Relaxed surfaces of Pt4Si7 (P63/mmc)

Miller indices refer to the conventional cell with roughly a = 4.0 Å, c = 25.5 Å. A slab's termination, or an adsorbate's site, needn't be the most stable one. Unless it was free, the lattice is the bulk crystal's, which may come from another functional.

A (10-10) slab (32 Pt and 56 Si atoms), relaxed in r2SCAN:
88
Lattice="3.9807 0 0 0 25.5688 0 0 0 30.3079" pbc="T T F"
Si 0 6.392 7.909
Si 1.99 2.674 8.402
Si 1.99 10.111 8.402
Pt 1.99 5.041 8.675
Pt 1.99 7.744 8.675
Si 0 13.555 9.414
Si 0 24.798 9.414
Pt 0 1.669 9.485
Pt 0 11.115 9.485
Si 0 4.139 9.628
Si 0 8.646 9.628
Pt 1.99 14.519 10.493
Si 1.99 16.971 10.544
Si 1.99 21.382 10.544
Pt 1.99 23.835 10.493
Si 1.99 0.737 10.551
Si 1.99 12.047 10.551
Si 1.99 6.392 10.847
Si 0 15.431 11.618
Pt 0 17.827 11.643
Pt 0 20.526 11.643
Si 0 22.922 11.618
Si 0 2.609 11.761
Si 0 10.175 11.761
Pt 0 5.022 11.952
Pt 0 7.762 11.952
Si 1.99 19.177 12.602
Si 1.99 13.592 12.754
Si 1.99 24.761 12.754
Pt 1.99 1.696 12.879
Pt 1.99 11.088 12.879
Si 1.99 4.197 13.051
Si 1.99 8.587 13.051
Pt 0 14.476 13.929
Si 0 16.976 13.862
Si 0 21.378 13.862
Pt 0 23.877 13.929
Si 0 0.796 14.059
Si 0 11.988 14.059
Si 0 6.392 14.192
Pt 1.99 17.823 14.969
Pt 1.99 20.53 14.969
Si 1.99 15.401 15.091
Si 1.99 22.952 15.091
Si 1.99 2.617 15.217
Si 1.99 10.168 15.217
Pt 1.99 5.039 15.339
Pt 1.99 7.746 15.339
Si 0 19.177 16.116
Si 0 13.58 16.249
Si 0 24.773 16.249
Pt 0 1.691 16.379
Si 0 4.191 16.446
Si 0 8.593 16.446
Pt 0 11.093 16.379
Si 1.99 16.982 17.257
Si 1.99 21.372 17.257
Pt 1.99 14.481 17.428
Pt 1.99 23.872 17.428
Si 1.99 0.808 17.554
Si 1.99 11.977 17.554
Si 1.99 6.392 17.706
Pt 0 17.807 18.356
Pt 0 20.547 18.356
Si 0 15.394 18.547
Si 0 22.96 18.547
Si 0 2.647 18.69
Pt 0 5.043 18.664
Pt 0 7.741 18.664
Si 0 10.138 18.69
Si 1.99 19.177 19.461
Pt 1.99 1.734 19.815
Si 1.99 4.187 19.764
Si 1.99 8.597 19.764
Pt 1.99 11.05 19.815
Si 1.99 13.522 19.757
Si 1.99 24.832 19.757
Si 0 16.923 20.68
Si 0 21.43 20.68
Pt 0 14.453 20.823
Pt 0 23.9 20.823
Si 0 0.771 20.894
Si 0 12.014 20.894
Pt 1.99 17.825 21.633
Pt 1.99 20.528 21.633
Si 1.99 15.458 21.906
Si 1.99 22.895 21.906
Si 0 19.177 22.399

A (10-17) slab (40 Pt and 70 Si atoms), relaxed in r2SCAN:
110
Lattice="3.9807 0 0 1.9904 35.1583 0 0 0 28.148" pbc="T T F"
Si 3.981 10.937 7.18
Si 1.99 12.426 7.356
Si 3.981 18.547 7.941
Si 3.981 15.653 8.332
Pt 1.99 17.122 8.262
Si 1.99 27.477 8.366
Pt 3.981 8.845 8.47
Pt 3.981 13.137 8.569
Si 1.99 24.491 8.585
Pt 3.981 25.942 8.619
Si 3.981 6.407 8.825
Si 1.99 4.961 9.009
Si 1.99 22.105 9.073
Pt 3.981 20.589 9.359
Si 1.99 19.109 9.637
Si 1.99 8.848 9.714
Si 3.981 10.933 9.762
Pt 3.981 33.281 9.829
Si 3.981 27.926 10.028
Pt 1.99 29.307 9.98
Pt 1.99 2.711 10.051
Si 3.981 30.887 10.182
Si 1.99 13.21 10.415
Si 1.99 16.184 10.423
Si 1.99 0.369 10.849
Pt 3.981 14.798 10.788
Si 3.981 25.104 10.81
Pt 1.99 6.683 10.884
Si 1.99 33.391 10.974
Pt 1.99 10.825 11.136
Pt 1.99 23.677 11.105
Si 3.981 22.241 11.159
Si 3.981 2.361 11.295
Si 1.99 4.399 11.7
Si 3.981 19.636 11.677
Pt 1.99 18.173 11.957
Pt 1.99 31.1 12.099
Si 3.981 6.561 12.205
Si 1.99 8.642 12.336
Si 3.981 16.691 12.287
Pt 3.981 27.048 12.27
Si 1.99 28.608 12.443
Pt 3.981 0.199 12.469
Si 1.99 25.655 12.587
Si 3.981 10.877 13.017
Si 3.981 13.854 13.016
Pt 3.981 4.183 13.118
Pt 1.99 12.432 13.355
Si 1.99 22.822 13.359
Si 3.981 31.021 13.412
Pt 3.981 21.315 13.549
Si 1.99 33.062 13.561
Pt 3.981 8.484 13.697
Si 1.99 19.884 13.799
Si 1.99 0.076 13.91
Si 3.981 1.955 14.238
Si 1.99 17.306 14.349
Pt 3.981 28.706 14.451
Si 1.99 4.128 14.587
Pt 3.981 15.875 14.599
Si 3.981 6.169 14.736
Si 1.99 14.368 14.789
Pt 1.99 24.758 14.793
Pt 3.981 33.007 15.03
Si 3.981 23.336 15.132
Si 3.981 26.313 15.131
Si 1.99 11.535 15.561
Pt 1.99 1.833 15.679
Si 1.99 8.582 15.705
Si 1.99 28.548 15.812
Pt 3.981 10.141 15.878
Si 3.981 20.498 15.861
Si 3.981 30.628 15.943
Pt 1.99 6.089 16.049
Pt 1.99 19.016 16.191
Si 1.99 32.791 16.448
Si 3.981 17.554 16.471
Si 3.981 34.829 16.853
Pt 1.99 13.513 17.043
Si 3.981 14.948 16.989
Pt 1.99 26.365 17.012
Si 1.99 3.799 17.174
Si 3.981 1.662 17.299
Si 3.981 12.086 17.338
Pt 1.99 30.506 17.264
Pt 3.981 22.391 17.36
Si 1.99 21.006 17.725
Si 1.99 23.979 17.733
Si 3.981 6.302 17.966
Si 3.981 9.264 18.12
Pt 1.99 34.478 18.097
Pt 1.99 7.883 18.168
Pt 3.981 3.909 18.319
Si 3.981 26.256 18.386
Si 1.99 28.342 18.434
Si 1.99 18.081 18.511
Pt 3.981 16.601 18.788
Si 1.99 15.084 19.075
Si 1.99 32.229 19.139
Si 3.981 30.782 19.323
Pt 3.981 11.248 19.529
Si 1.99 12.698 19.563
Pt 3.981 24.053 19.579
Pt 3.981 28.345 19.678
Si 1.99 9.713 19.782
Si 3.981 21.537 19.816
Pt 1.99 20.068 19.886
Si 3.981 18.642 20.207
Si 1.99 24.764 20.792
Si 3.981 26.252 20.968

A (0001) slab (8 Pt and 14 Si atoms), relaxed in r2SCAN:
22
Lattice="3.9807 0 0 -1.9904 3.4474 0 0 0 38.1995" pbc="T T F"
Si 0 2.298 7.372
Pt 1.99 1.149 8.096
Si 0 0 8.958
Si 1.99 1.149 10.588
Pt 0 0 11.355
Si 0 2.298 12.732
Pt 0 0 14.07
Si 1.99 1.149 14.872
Si 0 0 16.467
Pt 1.99 1.149 17.398
Si 0 2.298 18.304
Si 1.99 1.149 19.896
Pt 0 2.298 20.802
Si 0 0 21.732
Si 0 2.298 23.328
Pt 0 0 24.13
Si 1.99 1.149 25.467
Pt 0 0 26.844
Si 0 2.298 27.611
Si 0 0 29.242
Pt 0 2.298 30.104
Si 1.99 1.149 30.828

A (10-11) slab (32 Pt and 56 Si atoms), relaxed in r2SCAN with the first 51 atoms held:
88
Lattice="3.9807 0 0 1.9904 25.8002 0 0 0 30.5516" pbc="T T F"
Pt 3.981 4.068 11.484
Pt 1.99 13.589 11.608
Pt 3.981 6.759 11.847
Si 3.981 23.938 11.844
Si 1.99 16.094 11.946
Pt 1.99 0.612 12.177
Si 3.981 9.134 12.167
Si 1.99 3.117 12.515
Si 1.99 20.379 12.524
Si 3.981 14.363 12.872
Pt 1.99 22.885 12.861
Si 1.99 7.403 13.093
Pt 3.981 16.738 13.192
Si 1.99 25.359 13.195
Pt 1.99 9.908 13.431
Pt 3.981 19.429 13.555
Si 1.99 12.382 13.764
Si 3.981 5.107 13.943
Si 3.981 21.804 13.875
Si 1.99 17.93 14.512
Si 1.99 1.233 14.58
Si 3.981 10.654 14.691
Pt 1.99 3.607 14.9
Pt 3.981 13.128 15.025
Pt 1.99 6.299 15.263
Si 1.99 23.477 15.26
Si 3.981 15.634 15.362
Pt 3.981 0.151 15.594
Si 1.99 8.673 15.583
Si 3.981 2.657 15.932
Si 3.981 19.919 15.94
Si 1.99 13.903 16.288
Pt 3.981 22.424 16.278
Si 3.981 6.942 16.51
Pt 1.99 16.277 16.609
Si 3.981 24.899 16.612
Pt 3.981 9.448 16.847
Pt 1.99 18.969 16.972
Si 3.981 11.922 17.181
Si 1.99 21.343 17.292
Si 1.99 4.646 17.359
Si 3.981 17.469 17.929
Si 3.981 0.772 17.997
Si 1.99 10.193 18.107
Pt 3.981 3.147 18.317
Pt 1.99 12.667 18.441
Pt 3.981 5.838 18.68
Si 3.981 23.017 18.677
Si 1.99 15.173 18.779
Si 3.981 8.212 19
Pt 3.981 25.491 19.01
Si 3.981 5.918 7.684
Si 1.99 2.107 7.799
Pt 1.99 4.459 8.284
Si 1.99 24.345 8.495
Pt 1.99 7.16 8.636
Pt 3.981 0.981 8.796
Si 1.99 9.555 8.791
Si 3.981 3.427 9.114
Si 3.981 20.788 9.239
Pt 3.981 23.25 9.476
Si 3.981 7.947 9.711
Si 3.981 25.715 9.75
Pt 3.981 10.381 10.047
Pt 1.99 19.735 10.255
Si 3.981 12.799 10.411
Si 1.99 22.168 10.435
Si 1.99 5.544 10.586
Si 3.981 1.668 11.148
Si 3.981 18.613 11.2
Si 1.99 11.154 11.253
Si 1.99 2.142 19.261
Si 1.99 19.516 19.371
Si 3.981 13.422 19.689
Pt 1.99 21.97 19.664
Si 1.99 6.548 19.85
Pt 3.981 15.822 19.858
Si 1.99 24.409 19.966
Pt 1.99 8.994 20.247
Pt 3.981 18.506 20.303
Si 1.99 11.429 20.62
Si 3.981 20.86 20.634
Si 1.99 17.17 21.175
Si 3.981 9.783 21.477
Pt 3.981 12.233 21.839
Si 3.981 14.747 22.068
Pt 1.99 15.477 22.931
Si 1.99 13.056 22.959

A (10-18) slab (40 Pt and 70 Si atoms), relaxed in r2SCAN with the first 44 atoms held:
110
Lattice="3.9807 0 0 0 37.6082 0 0 0 26.757" pbc="T T F"
Pt 1.99 0.895 11.211
Si 1.99 13.445 11.227
Pt 1.99 19.699 11.211
Si 0 2.66 11.425
Si 0 37.113 11.402
Pt 0 9.22 11.74
Si 0 15.542 11.798
Si 0 34.346 11.798
Pt 1.99 32.866 11.892
Si 0 31.407 12.008
Si 1.99 4.973 12.23
Si 1.99 17.467 12.184
Si 0 28.641 12.405
Pt 1.99 27.181 12.521
Si 0 6.898 12.616
Si 0 25.702 12.616
Pt 0 13.22 12.673
Si 0 19.779 12.988
Si 0 22.934 13.011
Pt 1.99 2.741 13.202
Si 1.99 8.994 13.186
Pt 1.99 21.545 13.202
Si 0 10.917 13.571
Pt 0 17.171 13.555
Pt 0 35.975 13.555
Si 1.99 34.585 13.746
Si 1.99 0.132 13.769
Pt 1.99 6.692 14.084
Si 1.99 13.014 14.141
Si 1.99 31.818 14.141
Pt 0 30.338 14.236
Si 1.99 28.879 14.352
Si 0 14.939 14.527
Si 0 2.445 14.573
Si 1.99 26.113 14.749
Pt 0 24.653 14.865
Si 1.99 4.37 14.959
Pt 1.99 10.692 15.017
Si 1.99 23.174 14.959
Si 1.99 17.251 15.332
Si 1.99 20.406 15.355
Pt 0 0.213 15.546
Si 0 6.466 15.53
Pt 0 19.017 15.546
Si 0 1.612 7.22
Si 0 20.274 7.189
Si 0 36.226 7.188
Pt 1.99 0.083 7.312
Si 1.99 21.702 7.544
Si 0 33.817 7.592
Si 0 30.716 7.878
Pt 1.99 32.25 7.861
Si 0 28.173 8.214
Pt 0 18.091 8.271
Si 1.99 14.141 8.525
Si 0 15.623 8.451
Pt 1.99 26.664 8.514
Si 0 25.075 8.561
Pt 0 22.266 8.848
Pt 0 3.302 8.92
Pt 1.99 7.343 8.884
Si 1.99 1.915 8.963
Si 1.99 4.91 9.069
Pt 1.99 11.861 9.488
Si 1.99 17.993 9.512
Si 1.99 36.796 9.481
Si 1.99 33.92 9.593
Pt 0 35.387 9.636
Si 0 20.003 9.821
Si 0 7.478 10.019
Si 1.99 31.183 10.003
Si 1.99 9.482 10.121
Pt 0 29.759 10.23
Si 1.99 28.286 10.256
Pt 1.99 15.754 10.473
Si 1.99 25.469 10.598
Si 0 11.463 10.715
Si 1.99 22.357 10.675
Pt 0 5.148 10.947
Pt 0 24.076 10.878
Pt 1.99 14.758 15.864
Pt 1.99 33.487 15.851
Si 1.99 8.433 16.014
Si 0 32.107 16.06
Si 0 35.199 16.121
Pt 0 4.158 16.285
Si 0 29.205 16.505
Pt 1.99 27.709 16.607
Si 0 10.499 16.677
Si 1.99 12.341 16.757
Si 0 26.16 16.853
Si 1.99 37.537 16.942
Pt 1.99 22.132 17.11
Si 0 1.924 17.243
Pt 0 8.098 17.25
Si 0 23.641 17.182
Si 0 20.635 17.398
Si 0 15.266 17.591
Pt 1.99 16.909 17.656
Pt 0 12.874 17.754
Si 0 18.277 17.944
Pt 1.99 35.274 17.915
Pt 0 31.028 18.137
Si 0 5.808 18.204
Si 1.99 32.523 18.189
Si 1.99 4.32 18.295
Si 1.99 29.585 18.26
Pt 1.99 1.845 18.482
Si 0 35.83 19.236
Si 1.99 37.271 19.565

A (10-17) slab (40 Pt and 70 Si atoms), relaxed in r2SCAN with the first 40 atoms held:
110
Lattice="3.9807 0 0 1.9904 35.1583 0 0 0 26.5004" pbc="T T F"
Pt 3.981 14.934 11.048
Pt 1.99 6.591 11.076
Si 1.99 33.492 11.182
Si 3.981 25.246 11.3
Si 1.99 0.28 11.439
Pt 1.99 23.776 11.493
Pt 1.99 10.592 11.691
Si 3.981 22.328 11.706
Si 3.981 2.41 11.869
Si 1.99 4.354 12.124
Si 3.981 19.594 12.287
Pt 1.99 31.33 12.302
Pt 1.99 18.146 12.5
Si 3.981 6.484 12.554
Si 3.981 16.676 12.693
Si 1.99 8.43 12.811
Pt 3.981 0.172 12.918
Pt 3.981 26.988 12.945
Si 1.99 28.765 13.041
Si 1.99 25.615 13.229
Si 3.981 13.941 13.272
Si 3.981 10.791 13.459
Pt 3.981 4.225 13.583
Pt 1.99 12.567 13.556
Si 3.981 31.126 13.69
Si 1.99 22.88 13.808
Si 1.99 33.072 13.946
Pt 3.981 21.41 14.001
Pt 3.981 8.226 14.198
Si 1.99 19.961 14.213
Si 1.99 0.043 14.376
Si 3.981 1.988 14.631
Si 1.99 17.228 14.794
Pt 3.981 28.964 14.809
Pt 3.981 15.78 15.007
Si 1.99 4.118 15.061
Si 1.99 14.31 15.2
Si 3.981 6.064 15.318
Pt 3.981 32.964 15.425
Pt 1.99 24.622 15.452
Si 1.99 11.342 6.123
Si 3.981 24.208 7.345
Si 3.981 11.147 7.583
Si 3.981 21.218 7.595
Pt 1.99 22.69 7.575
Si 1.99 12.997 7.7
Pt 1.99 35.087 7.981
Si 3.981 18.806 8.143
Si 1.99 29.885 8.053
Si 1.99 32.707 8.143
Pt 3.981 4.768 8.225
Pt 3.981 31.19 8.354
Pt 1.99 17.324 8.521
Si 3.981 2.418 8.661
Si 3.981 15.754 8.659
Si 1.99 27.576 8.655
Si 1.99 0.743 8.786
Pt 3.981 9.071 8.796
Pt 3.981 26.113 8.939
Pt 3.981 13.154 9.028
Si 1.99 24.634 9.094
Si 1.99 4.774 9.402
Si 3.981 6.772 9.498
Si 1.99 21.924 9.785
Pt 3.981 33.565 9.847
Si 1.99 8.801 10.025
Pt 3.981 20.53 10.069
Si 1.99 19.057 10.152
Si 3.981 10.975 10.268
Pt 1.99 2.521 10.427
Pt 1.99 29.253 10.527
Si 3.981 27.88 10.636
Si 1.99 16.309 10.706
Si 3.981 31.088 10.73
Si 1.99 13.204 10.928
Si 3.981 26.352 15.572
Si 1.99 8.468 15.77
Si 3.981 23.247 15.794
Si 1.99 11.676 15.864
Pt 3.981 10.303 15.973
Pt 1.99 1.877 16.074
Si 1.99 28.581 16.232
Si 3.981 20.499 16.348
Pt 1.99 19.025 16.431
Si 3.981 30.755 16.476
Pt 1.99 5.991 16.653
Si 3.981 17.632 16.715
Si 1.99 32.784 17.003
Si 3.981 34.782 17.098
Si 3.981 14.922 17.406
Pt 1.99 26.402 17.472
Pt 1.99 13.442 17.561
Si 1.99 3.655 17.714
Pt 1.99 30.485 17.705
Si 3.981 1.98 17.839
Si 3.981 11.98 17.846
Si 1.99 23.802 17.842
Pt 3.981 22.232 17.979
Pt 1.99 8.366 18.146
Pt 1.99 34.788 18.275
Si 3.981 6.849 18.358
Si 3.981 9.671 18.447
Si 1.99 20.75 18.357
Pt 3.981 4.469 18.519
Si 3.981 26.559 18.801
Pt 3.981 16.866 18.925
Si 1.99 18.337 18.906
Si 1.99 28.409 18.918
Si 1.99 15.348 19.156
Si 3.981 28.214 20.378

A (10-19) slab (40 Pt and 70 Si atoms), relaxed in r2SCAN with the first 44 atoms held:
110
Lattice="3.9807 0 0 1.9904 40.2047 0 0 0 25.4949" pbc="T T F"
Si 1.99 11.309 10.738
Si 1.99 17.243 10.711
Pt 3.981 18.726 10.703
Si 1.99 20.19 10.673
Si 1.99 2.428 10.803
Si 1.99 14.457 10.945
Pt 3.981 13.059 11.055
Pt 1.99 38.385 11.069
Pt 1.99 8.672 11.151
Si 3.981 34.116 11.31
Si 3.981 4.488 11.495
Si 1.99 36.016 11.808
Si 1.99 6.387 11.993
Pt 3.981 2.118 12.234
Pt 1.99 27.444 12.248
Pt 3.981 31.831 12.151
Si 3.981 26.046 12.358
Si 3.981 38.075 12.5
Si 3.981 20.313 12.63
Pt 1.99 21.777 12.599
Si 3.981 23.26 12.591
Si 3.981 29.194 12.565
Si 3.981 8.648 12.93
Si 3.981 14.583 12.904
Pt 1.99 16.065 12.896
Si 3.981 17.529 12.865
Si 1.99 39.972 12.995
Si 3.981 11.797 13.137
Pt 1.99 10.399 13.247
Pt 3.981 6.011 13.344
Pt 3.981 35.724 13.261
Si 1.99 31.456 13.502
Si 1.99 1.827 13.687
Si 3.981 33.355 14
Si 3.981 3.726 14.185
Pt 1.99 29.171 14.344
Pt 3.981 24.783 14.44
Pt 3.981 39.663 14.426
Si 1.99 23.385 14.55
Si 1.99 35.414 14.692
Si 1.99 17.653 14.822
Pt 3.981 19.117 14.792
Si 1.99 20.599 14.784
Si 1.99 26.534 14.757
Si 3.979 9.473 7.163
Si 1.989 10.884 7.599
Si 3.982 30.976 7.814
Pt 3.979 7.235 8.119
Si 3.983 25.49 8.134
Si 3.982 28.575 8.099
Pt 1.992 32.32 8.146
Si 1.994 3.262 8.158
Si 3.984 4.758 8.17
Pt 3.981 36.492 8.169
Pt 1.992 26.999 8.257
Si 3.982 22.995 8.368
Si 3.981 34.074 8.382
Si 3.983 19.855 8.458
Si 3.98 17.269 8.648
Pt 1.992 21.401 8.579
Si 3.981 14.167 8.808
Pt 3.98 11.366 8.932
Pt 1.991 15.716 8.879
Pt 1.991 0.926 8.985
Si 1.989 7.063 9.346
Si 1.991 36.766 9.264
Si 3.981 38.704 9.433
Si 3.98 9.047 9.779
Pt 1.99 34.347 10.026
Si 1.992 28.594 10.052
Si 3.981 0.478 10.191
Pt 1.99 4.778 10.187
Pt 3.982 29.98 10.173
Si 1.992 22.984 10.379
Si 1.991 25.888 10.382
Si 1.991 31.568 10.384
Pt 3.982 24.458 10.467
Pt 3.98 13.385 15.028
Si 1.99 6.274 15.111
Si 1.99 11.955 15.113
Si 1.989 14.858 15.116
Pt 3.98 7.863 15.322
Pt 1.991 33.065 15.308
Si 3.98 37.365 15.304
Si 1.989 9.249 15.443
Pt 1.99 3.496 15.469
Si 3.981 28.796 15.716
Si 1.992 30.779 16.149
Si 1.99 39.344 16.062
Si 1.99 1.076 16.231
Pt 1.99 36.916 16.51
Pt 1.99 22.127 16.616
Pt 3.981 26.477 16.563
Si 3.98 23.676 16.687
Si 3.981 20.574 16.847
Pt 1.989 16.441 16.915
Si 3.979 17.988 17.037
Si 3.98 3.769 17.113
Si 3.98 14.848 17.127
Pt 1.989 10.843 17.238
Pt 3.98 1.35 17.326
Pt 1.989 5.523 17.348
Si 3.977 33.085 17.324
Si 1.986 34.581 17.337
Si 3.979 9.268 17.396
Si 3.979 12.353 17.361
Pt 3.982 30.607 17.376
Si 3.979 6.866 17.681
Si 1.991 26.959 17.896
Si 3.983 28.369 18.332

A (10-12) slab (32 Pt and 56 Si atoms), relaxed in r2SCAN with the first 46 atoms held:
88
Lattice="3.9807 0 0 0 26.4821 0 0 0 30.1554" pbc="T T F"
Si 0 15.829 11.741
Si 0 7.062 11.757
Si 1.99 4.676 12.304
Si 0 0.752 12.436
Pt 0 9.503 12.416
Si 1.99 13.993 12.436
Si 1.99 23.621 12.652
Si 0 20.004 12.867
Pt 0 3.065 13.06
Si 0 11.914 13.066
Pt 1.99 16.307 13.06
Pt 1.99 26.031 13.302
Pt 0 22.445 13.525
Pt 0 5.688 13.767
Si 1.99 10.08 13.761
Pt 1.99 18.929 13.767
Si 1.99 1.99 13.96
Si 0 24.856 14.175
Si 0 8.001 14.391
Pt 1.99 12.491 14.411
Si 1.99 21.242 14.391
Si 0 17.319 14.523
Si 1.99 6.165 15.086
Si 1.99 14.932 15.07
Si 0 3.778 15.632
Pt 1.99 8.606 15.744
Si 0 13.096 15.765
Si 1.99 26.337 15.765
Si 0 22.723 15.98
Si 1.99 19.107 16.195
Pt 1.99 2.168 16.388
Si 1.99 11.016 16.394
Pt 0 15.409 16.388
Pt 0 25.134 16.63
Pt 1.99 21.548 16.854
Pt 1.99 4.79 17.096
Si 0 9.183 17.09
Pt 0 18.031 17.096
Si 0 1.092 17.289
Si 1.99 23.958 17.504
Si 1.99 7.103 17.719
Pt 0 11.593 17.74
Si 0 20.345 17.719
Si 1.99 16.421 17.851
Si 0 5.267 18.414
Si 0 14.034 18.398
Pt 0 7.305 7.62
Si 0 9.706 7.902
Si 1.99 7.92 8.566
Si 0 5.38 9.127
Pt 1.99 10.396 9.124
Si 1.99 1.641 9.188
Si 0 24.502 9.376
Si 1.99 20.869 9.66
Pt 1.99 3.938 9.815
Si 1.99 12.763 9.794
Pt 0 0.4 10.007
Pt 1.99 23.281 10.214
Si 0 11.042 10.438
Pt 0 19.688 10.532
Si 0 2.807 10.609
Pt 1.99 6.548 10.608
Si 1.99 25.686 10.812
Si 0 22.079 11.023
Si 1.99 8.908 11.082
Pt 0 13.432 11.102
Si 1.99 18.444 11.323
Si 1.99 2.653 18.832
Pt 0 7.664 19.053
Si 1.99 12.188 19.073
Si 0 25.5 19.132
Si 1.99 21.893 19.344
Pt 1.99 14.549 19.547
Si 0 18.29 19.546
Pt 0 1.409 19.623
Si 0 10.055 19.718
Pt 1.99 24.298 19.942
Pt 0 20.697 20.149
Pt 1.99 17.159 20.34
Si 1.99 8.333 20.362
Si 1.99 0.228 20.496
Si 0 23.076 20.78
Pt 1.99 10.7 21.032
Si 0 15.716 21.028
Si 1.99 19.456 20.967
Si 1.99 13.177 21.589
Si 0 11.39 22.253
Pt 0 13.792 22.536

A (10-15) slab (32 Pt and 56 Si atoms), relaxed in r2SCAN with the first 36 atoms held:
88
Lattice="3.9807 0 0 1.9904 30.8363 0 0 0 25.657" pbc="T T F"
Si 3.981 16.409 10.94
Si 1.99 22.502 10.891
Si 3.981 29.071 11.161
Si 3.981 0.669 11.417
Si 1.99 2.632 11.354
Si 3.981 4.803 11.431
Si 1.99 6.763 11.367
Si 3.981 8.934 11.445
Si 1.99 10.896 11.382
Pt 1.99 15.1 11.444
Pt 1.99 27.302 11.355
Si 3.981 13.331 11.637
Si 1.99 19.9 11.908
Si 3.981 25.993 11.858
Pt 3.981 18.505 12.354
Pt 3.981 2.766 12.83
Pt 3.981 6.873 12.827
Pt 3.981 10.921 12.784
Si 1.99 17.086 12.783
Si 3.981 23.389 12.874
Pt 1.99 29.554 12.873
Pt 1.99 21.97 13.303
Si 3.981 20.575 13.749
Si 1.99 14.482 13.799
Si 1.99 27.144 14.02
Si 3.981 0.705 14.212
Si 3.981 4.836 14.226
Si 3.981 8.969 14.24
Pt 3.981 25.375 14.213
Si 1.99 2.876 14.29
Si 1.99 7.007 14.303
Pt 3.981 13.173 14.302
Si 3.981 29.579 14.275
Si 1.99 11.404 14.496
Si 1.99 24.066 14.717
Si 3.981 17.973 14.766
Si 3.981 27.08 7.317
Pt 3.981 10.388 7.548
Pt 3.981 2.186 7.567
Pt 1.99 25.631 7.739
Si 3.981 24.192 7.932
Si 3.981 8.008 7.961
Si 1.99 18.357 8.222
Si 3.981 4.485 8.352
Si 1.99 30.73 8.376
Si 3.981 12.562 8.512
Si 1.99 6.78 8.576
Pt 3.981 29.12 8.581
Si 1.99 2.535 8.67
Si 1.99 10.746 8.658
Pt 3.981 16.959 8.666
Si 3.981 21.951 8.894
Si 1.99 27.782 8.932
Si 1.99 15.502 8.978
Pt 1.99 20.518 9.455
Pt 1.99 12.888 9.82
Pt 1.99 4.708 9.943
Si 3.981 19.085 9.878
Pt 1.99 0.542 10.142
Pt 1.99 8.807 10.104
Si 1.99 25.25 10.062
Pt 3.981 23.918 10.533
Pt 1.99 16.557 15.124
Pt 1.99 9.097 15.515
Pt 1.99 0.832 15.553
Si 3.981 15.225 15.595
Pt 1.99 4.93 15.714
Si 1.99 21.39 15.778
Pt 3.981 27.588 15.837
Pt 3.981 19.957 16.202
Si 3.981 12.693 16.725
Si 3.981 24.974 16.679
Si 1.99 18.524 16.763
Si 1.99 7.104 16.987
Pt 1.99 23.517 16.991
Si 3.981 29.729 16.999
Si 1.99 2.858 17.081
Pt 1.99 11.355 17.076
Si 1.99 27.913 17.145
Si 3.981 5.154 17.305
Si 3.981 9.745 17.281
Si 3.981 22.118 17.435
Si 3.981 1.631 17.696
Si 1.99 16.283 17.725
Pt 3.981 14.844 17.918
Pt 3.981 7.453 18.09
Pt 1.99 30.087 18.109
Si 1.99 13.395 18.34

A (10-19) slab (40 Pt and 70 Si atoms), relaxed in r2SCAN with the first 52 atoms held:
110
Lattice="3.9807 0 0 1.9904 40.2047 0 0 0 27.0092" pbc="T T F"
Si 1.99 26.534 11.129
Si 1.99 17.653 11.195
Pt 3.981 19.117 11.164
Si 1.99 20.599 11.156
Si 1.99 14.869 11.43
Si 1.99 5.988 11.495
Si 1.99 11.923 11.469
Pt 3.981 13.405 11.46
Si 3.981 37.312 11.56
Si 1.99 9.137 11.702
Pt 3.981 7.738 11.812
Pt 1.99 33.064 11.826
Pt 1.99 3.351 11.909
Si 3.981 28.796 12.067
Si 1.99 39.371 12.252
Si 1.99 30.695 12.565
Si 1.99 1.066 12.75
Pt 3.981 26.511 12.908
Pt 1.99 22.123 13.005
Pt 1.99 37.002 12.991
Si 3.981 20.725 13.115
Si 3.981 17.939 13.348
Si 3.981 23.873 13.322
Si 3.981 32.754 13.257
Si 3.981 14.993 13.387
Pt 1.99 16.456 13.356
Si 3.981 12.208 13.622
Si 3.981 3.328 13.687
Si 3.981 9.262 13.661
Pt 1.99 10.744 13.653
Si 1.99 34.652 13.752
Si 3.981 6.476 13.894
Pt 1.99 5.078 14.004
Pt 3.981 30.403 14.018
Pt 3.981 0.69 14.101
Si 1.99 26.135 14.26
Si 3.981 36.711 14.444
Si 3.981 28.034 14.757
Si 1.99 38.61 14.942
Pt 1.99 23.85 15.101
Pt 3.981 19.462 15.197
Pt 3.981 34.342 15.183
Si 1.99 18.064 15.308
Si 1.99 30.094 15.449
Pt 3.981 13.796 15.549
Si 1.99 15.278 15.541
Si 1.99 21.213 15.514
Si 1.99 12.332 15.579
Pt 3.981 8.084 15.845
Si 1.99 9.548 15.815
Si 1.99 0.667 15.88
Si 1.99 6.602 15.853
Si 1.99 14.537 7.458
Si 1.99 11.802 7.556
Pt 3.981 13.147 7.572
Si 3.981 4.081 7.942
Si 1.99 5.428 8.128
Pt 1.99 7.706 8.543
Si 3.981 20.173 8.827
Pt 3.981 1.835 8.864
Si 1.99 39.56 8.933
Si 3.981 38.066 8.952
Si 3.981 17.744 9.065
Pt 1.99 21.637 9.059
Si 3.981 23.157 9.057
Si 3.981 14.768 9.333
Pt 1.99 16.209 9.258
Si 3.981 8.68 9.449
Si 3.981 11.752 9.517
Pt 1.99 10.345 9.57
Pt 3.981 5.887 9.787
Pt 3.981 35.711 9.777
Si 1.99 31.475 9.933
Si 1.99 1.72 10.102
Si 3.981 33.202 10.073
Si 3.981 3.644 10.541
Si 1.99 23.36 10.833
Pt 1.99 29.08 10.825
Pt 3.981 24.725 10.862
Pt 3.981 39.647 10.938
Si 1.99 35.349 11
Si 3.981 32.057 16.009
Pt 3.981 2.476 16.147
Pt 1.99 27.758 16.071
Si 1.99 3.841 16.176
Pt 3.981 38.325 16.184
Si 3.981 23.557 16.468
Si 1.99 25.48 16.907
Si 1.99 34.204 16.936
Si 3.981 35.931 17.076
Pt 3.981 21.314 17.222
Pt 1.99 31.695 17.233
Pt 1.99 16.855 17.439
Si 3.981 15.449 17.492
Si 3.981 18.521 17.56
Si 3.981 12.433 17.676
Pt 1.99 10.992 17.752
Si 3.981 9.456 17.945
Si 3.981 4.044 17.952
Pt 1.99 5.564 17.95
Pt 3.981 25.366 18.145
Si 3.981 27.846 18.076
Si 1.99 29.339 18.057
Si 3.981 7.027 18.182
Pt 1.99 19.494 18.466
Si 1.99 21.773 18.881
Si 3.981 23.12 19.067
Pt 3.981 14.054 19.437
Si 1.99 15.399 19.454
Si 1.99 12.664 19.551
